Relaxed structures from a DFT study of S on As's site at the Ga core of the perfect 60° dislocation in GaAs (F-43m)

They can include metastable forms and reference structures, such as a clean host or a free molecule. Learned potentials proposed many of the starting structures, and made any amorphous part.

The defect in the dipole's cell (As287Ga288S, charge +1), relaxed in r2SCAN:
576
Lattice="18.9511 -19.7375 -0.8986 22.6495 19.7375 0.508 0 0 16.0337" pbc="T T T"
As 24.809 -0.434 -0.233
As 22.979 -3.716 0.007
Ga 18.326 -2.879 -0.004
Ga 25.269 -2.872 0.007
Ga 23.161 -6.178 0.138
As 16.093 -3.754 0.085
S 29.99 -3.569 0.116
As 20.657 -16.859 0.213
Ga 23.035 -16.029 0.209
As 23.188 -13.564 0.237
As 25.588 -10.29 0.23
Ga 20.922 -9.454 0.223
As 20.859 -6.995 0.162
As 27.885 -6.958 0.2
Ga 16.262 -6.194 0.223
Ga 16.157 -16.011 0.273
As 16.285 -13.565 0.33
Ga 25.549 -12.778 0.252
Ga 18.588 -12.734 0.268
As 18.62 -10.282 0.268
Ga 27.93 -9.473 0.269
Ga 30.188 -6.041 0.252
Ga 14.067 -9.478 0.388
As 14.007 -7.058 0.391
Ga 11.644 -3.019 0.416
As 11.139 -0.644 0.381
As 11.782 -10.286 0.514
Ga 9.472 -6.369 0.623
Ga 33.545 -2.582 0.562
As 7.16 -7.051 0.728
As 9.47 -3.987 0.746
As 40.45 -0.431 0.669
As 33.616 -0.181 0.748
Ga 36.027 0.516 0.701
As 36.493 2.922 0.844
Ga 5.177 -2.857 0.878
Ga 32.135 3.977 1.013
Ga 34.444 7.048 0.964
As 5.716 -0.442 1.076
Ga 8.14 0.329 1.066
Ga 1.22 0.444 1.052
As 8.827 2.743 1.139
As 29.903 3.104 1.147
As 32.13 6.362 1.063
As 11.314 6.001 1.249
Ga 27.562 7.07 1.242
Ga 29.812 10.28 1.166
Ga 11.358 3.447 1.265
Ga 13.647 6.922 1.325
As 13.653 9.451 1.272
As 27.522 9.49 1.26
Ga 25.335 13.586 1.343
Ga 25.444 3.738 1.412
As 18.403 6.153 1.407
As 25.314 6.183 1.354
Ga 20.709 6.981 1.404
As 20.668 9.443 1.379
Ga 16.002 10.26 1.35
Ga 22.974 10.278 1.354
As 23.029 12.735 1.384
As 16.078 12.753 1.358
Ga 18.442 13.557 1.403
As 25.511 16.038 1.423
As 14.443 -0.544 1.543
As 16.249 2.837 1.461
As 23.208 2.86 1.503
Ga 18.55 3.687 1.49
As 18.657 16.023 1.469
Ga 21.032 16.87 1.471
As 21.355 -0.44 1.748
As 28.293 -0.38 1.735
Ga 16.67 0.387 1.667
Ga 23.609 0.422 1.73
As 19.504 -3.718 2.025
Ga 21.774 -2.881 1.986
Ga 30.292 0.884 2.019
As 26.534 -3.682 2.055
Ga 14.928 -2.929 2.072
Ga 28.855 -2.816 2.066
Ga 19.555 -16.019 2.227
Ga 22.041 -12.738 2.243
As 22.084 -10.273 2.23
Ga 24.411 -9.465 2.226
As 17.413 -7.013 2.228
As 24.36 -6.99 2.162
Ga 19.689 -6.172 2.16
Ga 26.678 -6.158 2.194
As 17.219 -16.873 2.265
As 19.713 -13.562 2.265
As 29.111 -10.319 2.292
Ga 17.481 -9.458 2.278
As 31.453 -6.851 2.285
Ga 15.185 -12.723 2.35
As 15.197 -10.291 2.378
Ga 12.867 -6.264 2.413
Ga 33.858 -6.144 2.443
As 12.747 -3.852 2.4
Ga 10.637 -9.519 2.541
As 10.61 -7.122 2.599
As 34.136 -3.659 2.611
Ga 36.568 -2.846 2.614
As 37.016 -0.411 2.702
Ga 39.396 0.433 2.689
Ga 6.073 -6.209 2.756
Ga 8.461 -3.096 2.792
Ga 32.58 0.753 2.813
As 6.16 -3.778 2.857
Ga 35.47 3.804 2.875
As 35.541 6.222 2.949
As 33.175 3.105 2.988
As 9.049 -0.729 3.093
As 2.285 -0.416 3.051
Ga 4.662 0.436 3.079
As 5.214 2.863 3.11
Ga 7.66 3.618 3.139
Ga 30.994 7.118 3.092
As 30.962 9.517 3.148
Ga 28.761 3.899 3.171
As 7.761 6.111 3.162
As 28.718 6.306 3.228
Ga 10.139 6.885 3.233
Ga 12.475 10.33 3.245
As 12.667 2.705 3.308
Ga 26.393 10.302 3.28
As 26.425 12.738 3.331
Ga 13.147 0.234 3.426
As 26.604 2.895 3.415
Ga 14.985 3.637 3.422
As 14.875 6.126 3.353
As 21.881 6.159 3.413
Ga 17.204 6.965 3.398
Ga 24.16 7.003 3.362
As 17.178 9.444 3.365
As 24.112 9.452 3.35
Ga 19.509 10.26 3.383
As 19.577 12.728 3.405
Ga 21.909 13.563 3.4
Ga 24.449 16.889 3.445
As 19.762 2.859 3.52
Ga 22.035 3.704 3.491
As 22.115 16.021 3.469
As 17.894 -0.444 3.719
Ga 20.152 0.413 3.711
Ga 27.055 0.476 3.709
As 24.825 -0.435 3.771
As 22.994 -3.713 4.019
Ga 18.326 -2.878 4.007
Ga 25.291 -2.871 4.028
As 16.093 -3.753 4.094
As 30.329 -3.437 4.131
As 20.659 -16.858 4.224
Ga 23.037 -16.026 4.218
As 23.193 -13.559 4.246
As 25.602 -10.277 4.239
Ga 20.922 -9.454 4.233
As 20.861 -6.994 4.173
As 27.947 -6.922 4.211
Ga 16.263 -6.193 4.232
Ga 23.164 -6.176 4.152
Ga 16.137 -16.027 4.282
As 16.279 -13.576 4.339
Ga 25.555 -12.769 4.261
Ga 18.583 -12.739 4.277
As 18.62 -10.285 4.277
Ga 27.945 -9.444 4.278
Ga 30.285 -5.99 4.275
Ga 14.067 -9.476 4.397
As 14.008 -7.056 4.4
Ga 11.643 -3.019 4.424
As 11.138 -0.644 4.39
As 11.783 -10.283 4.523
Ga 32.874 -2.702 4.52
Ga 9.472 -6.369 4.631
As 7.16 -7.051 4.736
As 40.454 -0.433 4.685
Ga 35.94 0.463 4.712
As 9.47 -3.987 4.753
As 33.518 -0.299 4.759
Ga 5.176 -2.858 4.888
As 36.471 2.881 4.854
Ga 32.139 3.982 5.027
Ga 34.445 7.051 4.975
As 5.716 -0.442 5.085
Ga 8.14 0.33 5.075
Ga 1.222 0.445 5.064
As 8.827 2.743 5.148
As 32.132 6.367 5.074
As 29.908 3.111 5.156
Ga 29.812 10.28 5.175
Ga 11.358 3.448 5.274
As 11.314 6.003 5.258
Ga 13.646 6.929 5.33
Ga 27.562 7.072 5.25
As 13.648 9.459 5.276
As 27.522 9.491 5.268
Ga 25.447 3.732 5.415
As 18.402 6.154 5.417
As 25.316 6.178 5.359
Ga 20.709 6.981 5.412
As 20.668 9.443 5.388
Ga 15.997 10.27 5.359
Ga 22.974 10.277 5.363
As 23.029 12.734 5.395
As 16.058 12.761 5.367
Ga 18.428 13.552 5.41
Ga 25.335 13.585 5.353
As 25.51 16.037 5.435
As 16.249 2.838 5.469
As 23.21 2.859 5.51
Ga 18.551 3.688 5.498
As 18.673 16.015 5.509
Ga 21.04 16.868 5.494
As 14.443 -0.543 5.551
Ga 16.67 0.389 5.675
Ga 23.617 0.422 5.734
As 21.361 -0.44 5.754
As 28.279 -0.354 5.776
As 19.509 -3.716 6.033
Ga 21.781 -2.881 5.993
As 26.597 -3.657 6.059
Ga 14.927 -2.928 6.08
Ga 28.941 -2.765 6.092
Ga 30.272 0.908 6.081
Ga 19.548 -16.02 6.234
As 22.09 -10.269 6.238
Ga 24.418 -9.455 6.233
As 17.414 -7.013 6.237
As 24.381 -6.978 6.167
Ga 19.689 -6.17 6.168
Ga 26.704 -6.137 6.191
As 17.21 -16.878 6.272
As 19.713 -13.562 6.273
Ga 22.042 -12.734 6.251
As 29.113 -10.317 6.3
Ga 17.481 -9.458 6.286
As 31.466 -6.88 6.31
Ga 15.183 -12.725 6.358
As 15.197 -10.292 6.386
Ga 12.867 -6.263 6.421
As 12.746 -3.852 6.408
Ga 33.843 -6.118 6.465
As 34.01 -3.631 6.521
Ga 10.637 -9.518 6.55
As 10.61 -7.121 6.608
Ga 36.458 -2.853 6.588
As 36.983 -0.426 6.703
Ga 39.371 0.427 6.692
Ga 6.074 -6.21 6.765
Ga 8.463 -3.096 6.8
Ga 32.572 0.742 6.809
As 6.162 -3.779 6.866
Ga 35.468 3.798 6.878
As 33.177 3.094 6.995
As 35.541 6.217 6.956
As 9.05 -0.729 7.101
As 2.286 -0.416 7.061
Ga 4.662 0.436 7.089
As 5.214 2.863 7.119
Ga 7.66 3.619 7.147
Ga 30.995 7.12 7.101
Ga 28.761 3.905 7.177
As 7.761 6.112 7.171
As 28.718 6.31 7.238
Ga 10.138 6.888 7.241
As 30.962 9.519 7.158
As 12.667 2.706 7.316
Ga 12.479 10.322 7.263
Ga 26.394 10.3 7.29
As 26.426 12.736 7.34
Ga 13.147 0.235 7.435
As 26.599 2.912 7.43
Ga 14.984 3.64 7.429
As 14.874 6.13 7.36
As 21.881 6.159 7.421
Ga 17.202 6.968 7.407
Ga 24.162 7 7.369
As 17.174 9.448 7.373
As 24.113 9.45 7.358
Ga 19.506 10.262 7.393
As 19.57 12.728 7.414
Ga 21.903 13.561 7.408
As 19.763 2.86 7.527
Ga 22.036 3.704 7.499
As 22.117 16.018 7.487
Ga 24.45 16.888 7.458
As 17.895 -0.443 7.726
Ga 20.154 0.413 7.716
Ga 27.037 0.498 7.727
As 24.819 -0.433 7.783
As 23.008 -3.709 8.022
Ga 18.324 -2.878 8.012
Ga 25.312 -2.868 8.02
As 16.092 -3.754 8.101
As 20.654 -16.859 8.23
Ga 23.034 -16.025 8.225
As 25.603 -10.275 8.246
Ga 20.924 -9.453 8.239
As 20.867 -6.992 8.178
As 27.95 -6.919 8.218
Ga 16.261 -6.193 8.24
Ga 23.171 -6.172 8.154
As 30.329 -3.429 8.195
Ga 16.132 -16.03 8.289
As 16.278 -13.578 8.347
As 23.192 -13.559 8.254
Ga 25.555 -12.768 8.268
Ga 18.583 -12.739 8.285
As 18.621 -10.284 8.285
Ga 27.947 -9.441 8.285
Ga 30.288 -5.986 8.283
Ga 14.066 -9.478 8.405
As 14.007 -7.057 8.408
Ga 11.644 -3.019 8.433
As 11.139 -0.644 8.398
As 11.783 -10.286 8.531
Ga 32.871 -2.731 8.52
Ga 9.472 -6.368 8.64
As 7.16 -7.051 8.745
As 40.439 -0.435 8.686
Ga 35.924 0.454 8.716
As 9.471 -3.987 8.763
As 33.512 -0.314 8.759
Ga 5.18 -2.858 8.896
As 36.468 2.874 8.86
Ga 32.138 3.976 9.03
Ga 34.444 7.048 8.981
As 5.719 -0.442 9.093
Ga 8.142 0.33 9.084
Ga 1.213 0.444 9.068
As 32.131 6.362 9.081
As 8.828 2.743 9.156
As 29.905 3.109 9.163
Ga 29.812 10.28 9.185
Ga 11.358 3.45 9.282
As 11.314 6.003 9.266
Ga 13.647 6.926 9.342
Ga 27.562 7.07 9.262
As 13.651 9.451 9.29
As 27.522 9.489 9.278
Ga 25.443 3.739 9.429
As 18.401 6.156 9.424
As 25.313 6.183 9.371
Ga 20.708 6.981 9.421
As 20.666 9.443 9.396
Ga 15.995 10.276 9.367
Ga 22.973 10.276 9.37
As 23.028 12.732 9.402
As 16.056 12.768 9.375
Ga 18.419 13.56 9.419
Ga 25.333 13.584 9.361
As 25.516 16.035 9.443
As 16.248 2.84 9.477
As 23.208 2.861 9.519
Ga 18.55 3.689 9.506
As 18.619 16.025 9.487
Ga 21.002 16.868 9.49
As 14.444 -0.543 9.559
Ga 16.67 0.39 9.682
Ga 23.61 0.423 9.742
As 21.356 -0.44 9.761
As 28.272 -0.354 9.788
As 19.505 -3.717 10.035
Ga 21.775 -2.881 9.99
As 26.589 -3.658 10.07
Ga 14.927 -2.928 10.088
Ga 28.928 -2.764 10.132
Ga 30.27 0.904 10.085
Ga 19.547 -16.02 10.242
As 22.089 -10.27 10.245
Ga 24.418 -9.456 10.239
As 17.413 -7.014 10.243
As 24.379 -6.979 10.174
Ga 19.688 -6.171 10.172
Ga 26.703 -6.138 10.194
As 17.209 -16.879 10.279
As 19.712 -13.563 10.281
Ga 22.042 -12.735 10.258
As 29.113 -10.318 10.308
Ga 17.48 -9.459 10.293
As 31.465 -6.881 10.319
Ga 15.182 -12.726 10.365
As 15.196 -10.293 10.393
Ga 12.866 -6.264 10.43
As 12.747 -3.852 10.417
Ga 33.841 -6.117 10.476
As 34.002 -3.63 10.542
Ga 10.636 -9.519 10.558
As 10.61 -7.122 10.617
Ga 36.45 -2.853 10.596
As 36.983 -0.427 10.706
Ga 39.37 0.427 10.697
Ga 6.074 -6.209 10.774
Ga 8.464 -3.096 10.81
Ga 32.574 0.74 10.798
As 6.163 -3.779 10.875
Ga 35.467 3.797 10.881
As 33.176 3.091 11.001
As 35.54 6.216 10.963
As 9.051 -0.729 11.11
As 2.284 -0.417 11.064
Ga 4.661 0.436 11.094
As 5.213 2.863 11.125
Ga 30.994 7.116 11.108
Ga 7.659 3.619 11.154
Ga 28.762 3.895 11.188
As 7.761 6.111 11.178
As 28.719 6.302 11.249
Ga 10.138 6.888 11.249
As 30.962 9.516 11.166
As 12.668 2.706 11.324
Ga 12.479 10.322 11.273
Ga 26.393 10.301 11.298
As 26.426 12.737 11.348
Ga 13.148 0.235 11.443
As 26.596 2.907 11.441
Ga 14.984 3.64 11.44
As 14.874 6.13 11.372
As 21.88 6.159 11.429
Ga 17.202 6.97 11.415
Ga 24.159 7.004 11.379
As 17.173 9.45 11.381
As 24.112 9.452 11.367
Ga 19.505 10.263 11.4
As 19.567 12.73 11.419
Ga 21.901 13.561 11.415
As 19.761 2.859 11.535
Ga 22.034 3.704 11.508
As 22.109 16.019 11.476
Ga 24.446 16.888 11.458
As 17.892 -0.444 11.734
Ga 20.15 0.412 11.724
Ga 27.034 0.489 11.738
As 24.811 -0.433 11.792
As 22.982 -3.715 12.023
Ga 18.326 -2.879 12.019
Ga 25.273 -2.871 12.006
As 16.093 -3.754 12.109
As 20.658 -16.858 12.236
Ga 23.036 -16.026 12.232
Ga 20.921 -9.456 12.246
As 20.859 -6.996 12.184
As 27.945 -6.924 12.224
Ga 16.262 -6.194 12.247
Ga 23.16 -6.178 12.156
As 30.313 -3.438 12.247
Ga 16.136 -16.028 12.297
As 23.192 -13.559 12.262
Ga 25.555 -12.77 12.276
Ga 18.582 -12.74 12.292
As 18.618 -10.286 12.292
As 25.601 -10.278 12.254
Ga 27.945 -9.446 12.292
Ga 30.283 -5.991 12.287
As 16.278 -13.577 12.354
Ga 14.066 -9.479 12.412
As 14.007 -7.058 12.416
Ga 11.645 -3.019 12.442
As 11.14 -0.644 12.407
As 11.781 -10.287 12.538
Ga 32.858 -2.7 12.529
Ga 9.472 -6.369 12.648
As 40.45 -0.434 12.687
Ga 35.943 0.461 12.721
As 7.16 -7.051 12.753
As 9.472 -3.987 12.772
As 33.522 -0.301 12.758
Ga 5.176 -2.858 12.903
As 36.47 2.88 12.866
Ga 32.134 3.969 13.036
Ga 34.442 7.046 12.988
As 5.716 -0.442 13.1
Ga 8.14 0.329 13.091
Ga 1.22 0.445 13.073
As 32.128 6.356 13.089
As 8.828 2.743 13.163
As 29.905 3.084 13.175
Ga 29.812 10.28 13.192
Ga 11.358 3.448 13.29
As 11.314 6.003 13.274
Ga 27.561 7.071 13.268
As 13.648 9.459 13.304
As 27.522 9.49 13.286
Ga 25.44 3.741 13.436
As 18.402 6.154 13.432
As 25.312 6.185 13.379
Ga 13.646 6.929 13.354
Ga 20.708 6.982 13.429
As 20.667 9.444 13.403
Ga 15.996 10.274 13.377
Ga 22.973 10.278 13.379
As 23.029 12.735 13.408
As 16.054 12.768 13.387
Ga 18.423 13.555 13.429
Ga 25.334 13.586 13.368
As 25.51 16.037 13.447
As 16.249 2.837 13.486
As 23.206 2.86 13.528
Ga 18.55 3.687 13.515
As 18.65 16.02 13.474
Ga 21.026 16.868 13.491
As 14.444 -0.544 13.568
Ga 16.67 0.388 13.692
As 21.352 -0.441 13.771
As 28.268 -0.38 13.808
Ga 23.605 0.422 13.752
As 19.503 -3.718 14.046
Ga 21.773 -2.881 14.002
As 26.5 -3.69 14.062
Ga 14.929 -2.929 14.096
Ga 28.803 -2.834 14.113
Ga 30.27 0.878 14.109
Ga 19.553 -16.02 14.249
Ga 24.409 -9.469 14.246
As 24.355 -6.995 14.179
Ga 19.688 -6.172 14.182
Ga 26.672 -6.165 14.19
As 17.217 -16.873 14.286
As 19.712 -13.563 14.289
Ga 22.04 -12.739 14.266
As 22.082 -10.275 14.253
As 29.111 -10.319 14.317
Ga 17.48 -9.459 14.302
As 17.413 -7.014 14.252
As 31.456 -6.854 14.336
Ga 15.184 -12.724 14.372
As 15.196 -10.292 14.402
Ga 12.867 -6.264 14.438
As 12.748 -3.852 14.425
Ga 33.853 -6.136 14.502
As 34.071 -3.64 14.5
Ga 10.637 -9.52 14.566
As 10.611 -7.122 14.625
Ga 36.534 -2.845 14.589
As 37.013 -0.413 14.71
Ga 39.395 0.432 14.702
Ga 6.074 -6.209 14.782
Ga 8.462 -3.096 14.817
Ga 32.59 0.741 14.791
As 6.16 -3.778 14.882
Ga 35.468 3.801 14.886
As 33.175 3.096 15.011
As 35.54 6.22 14.971
As 9.05 -0.729 15.118
As 2.284 -0.415 15.073
Ga 4.661 0.436 15.103
As 5.213 2.863 15.133
Ga 30.994 7.117 15.115
Ga 7.66 3.618 15.162
Ga 28.762 3.896 15.19
As 7.76 6.11 15.187
As 30.962 9.517 15.174
As 12.667 2.705 15.332
As 28.718 6.303 15.254
Ga 10.139 6.885 15.257
Ga 12.474 10.327 15.29
Ga 26.393 10.302 15.306
As 26.596 2.911 15.445
Ga 14.985 3.637 15.447
As 14.875 6.126 15.378
As 21.88 6.159 15.438
Ga 17.204 6.965 15.423
Ga 24.159 7.004 15.388
As 17.178 9.445 15.386
As 24.112 9.453 15.375
Ga 19.509 10.261 15.408
As 19.576 12.729 15.426
As 26.425 12.738 15.356
Ga 21.908 13.563 15.422
Ga 13.147 0.234 15.451
As 19.761 2.859 15.544
Ga 22.034 3.704 15.517
As 22.113 16.021 15.487
Ga 24.448 16.89 15.467
As 17.893 -0.445 15.744
Ga 20.15 0.412 15.736
Ga 27.026 0.496 15.739
